Relaxed structures from a DFT study of Sn on Hf's site next to interstitial N in HfO2 (P21/c)

They can include metastable forms, forms that only their symmetry keeps from distorting, and reference structures, such as a clean host or a free molecule. Many lattices were held, and may come from another functional. Learned potentials proposed many of the starting structures, and made any amorphous part.

A supercell with the defect (47 Hf, 1 N, 96 O and 1 Sn atoms, charge +3), relaxed in r2SCAN:
145
Lattice="-4.2489 10.3633 -5.2169 4.2489 10.3633 5.2169 11.0918 -5.1816 -5.2374" pbc="T T T"
Hf 7.743 5.366 -8.976
O 6.197 6.499 -7.985
O 6.683 9.044 -7.759
O 6.647 3.837 -7.75
O 8.519 6.028 -7.089
O 8.487 11.259 -7.073
O 8.465 0.891 -7.024
O 3.333 6.052 -7.041
Hf 5.124 10.249 -6.857
Hf 5.046 4.981 -6.831
Hf 7.44 7.55 -6.451
Hf 7.311 2.401 -6.331
Hf 2.106 7.516 -6.332
O 9.014 -1.734 -6.051
O 4.151 8.438 -6.101
O 3.918 3.48 -6.042
O 9.029 3.482 -6.029
O -1.184 8.639 -6.031
O 9.019 8.694 -6.037
O 5.601 6.747 -5.454
O 10.838 -3.936 -5.365
O 5.74 1.315 -5.355
O 0.58 6.416 -5.357
O 10.837 1.264 -5.34
O 10.821 6.433 -5.34
O 5.764 11.541 -5.319
O 0.603 11.635 -5.336
O 10.853 11.629 -5.35
O 6.087 8.949 -5.198
O 6.188 4.13 -5.144
N 5.02 8.005 -5.099
O 1.135 9.11 -5.124
O 2.796 6.899 -4.46
O 8.016 6.883 -4.521
O 8.025 1.771 -4.395
O 8.042 12.045 -4.411
O -2.192 12.09 -4.415
O 2.911 12.119 -4.4
Hf 9.764 -2.384 -4.165
Hf 4.662 2.84 -4.15
Hf 9.766 2.823 -4.152
Hf 9.763 13.15 -4.155
Hf -0.46 7.982 -4.143
Hf 9.758 7.985 -4.137
Hf -0.476 13.177 -4.129
Hf 4.644 13.173 -4.144
Hf 6.858 0.23 -3.724
Hf 12.01 0.218 -3.736
Hf 1.693 5.323 -3.718
Hf 6.938 5.42 -3.657
Hf 11.982 5.399 -3.715
Hf 1.708 10.625 -3.707
Hf 11.979 10.588 -3.718
Hf 6.845 15.762 -3.72
Hf 6.834 10.555 -3.632
O 3.462 9.647 -3.46
O 8.59 -0.855 -3.446
O 3.459 4.307 -3.397
O 8.599 4.326 -3.41
O 8.513 9.431 -3.402
O -1.616 9.483 -3.428
O 3.481 14.684 -3.448
O 8.571 14.666 -3.433
Sn 3.937 7.778 -3.099
O 5.317 1.346 -2.734
O 10.408 1.338 -2.739
O 0.219 6.5 -2.69
O 5.352 6.453 -2.653
O 10.4 6.515 -2.734
O 0.161 11.718 -2.714
O 5.282 11.717 -2.698
O 10.405 11.687 -2.743
O 5.28 16.884 -2.72
O 5.83 -1.339 -2.498
O 5.802 3.844 -2.499
O 10.912 3.837 -2.524
O 0.676 3.865 -2.492
O 0.698 9.023 -2.516
O 10.878 9.031 -2.52
O 0.671 14.228 -2.501
O 5.784 14.217 -2.513
O 5.714 9.035 -2.413
O 2.685 6.263 -1.98
O 7.594 0.795 -1.77
O 2.512 0.889 -1.792
O 12.717 6.034 -1.829
O 7.656 6.078 -1.789
O 2.449 11.232 -1.761
O 7.598 11.239 -1.824
O 2.478 16.399 -1.806
Hf 4.229 -0.202 -1.527
Hf 4.261 4.9 -1.495
Hf -0.921 4.964 -1.511
Hf 9.366 4.96 -1.519
Hf -0.865 10.142 -1.535
Hf 9.349 10.17 -1.536
Hf 4.229 10.301 -1.468
Hf 4.186 15.308 -1.543
Hf -0.874 15.368 -1.529
Hf 1.304 2.372 -1.083
Hf 6.446 2.367 -1.089
Hf 11.572 2.373 -1.08
Hf 1.269 7.563 -1.084
Hf 11.547 7.551 -1.108
Hf 1.291 12.762 -1.073
Hf 6.454 12.777 -1.085
Hf 1.335 17.934 -1.091
Hf 6.494 7.585 -1.029
O 3.168 8.55 -1.032
O 8.183 3.425 -0.841
O 2.988 3.525 -0.783
O 13.268 3.457 -0.824
O 8.166 8.682 -0.781
O 3.028 13.814 -0.807
O 4.893 6.427 -0.105
O 9.98 6.443 -0.112
O 4.882 11.673 -0.08
O 0.231 3.933 0.101
O 5.36 3.907 0.103
O 10.473 3.912 0.096
O 0.28 9.097 0.088
O 5.338 9.147 0.146
O 10.475 9.139 0.092
O 0.22 14.292 0.123
O 5.343 14.279 0.093
O 0.241 19.459 0.097
O 2.109 6.883 0.717
O 7.188 6.935 0.84
O 12.291 6.902 0.792
O 2.044 12.106 0.824
O 7.207 12.104 0.797
O 2.074 17.269 0.81
Hf 3.827 7.977 1.074
Hf 8.918 8.011 1.093
Hf 3.757 13.169 1.097
Hf 6.005 5.4 1.52
Hf 6.026 10.601 1.541
O 2.626 9.489 1.731
O 2.607 4.313 1.81
O 7.75 9.518 1.809
O 2.61 14.696 1.811
O 4.429 6.536 2.487
O 4.433 11.708 2.501
O 4.932 9.036 2.722
Hf 3.355 10.142 3.676
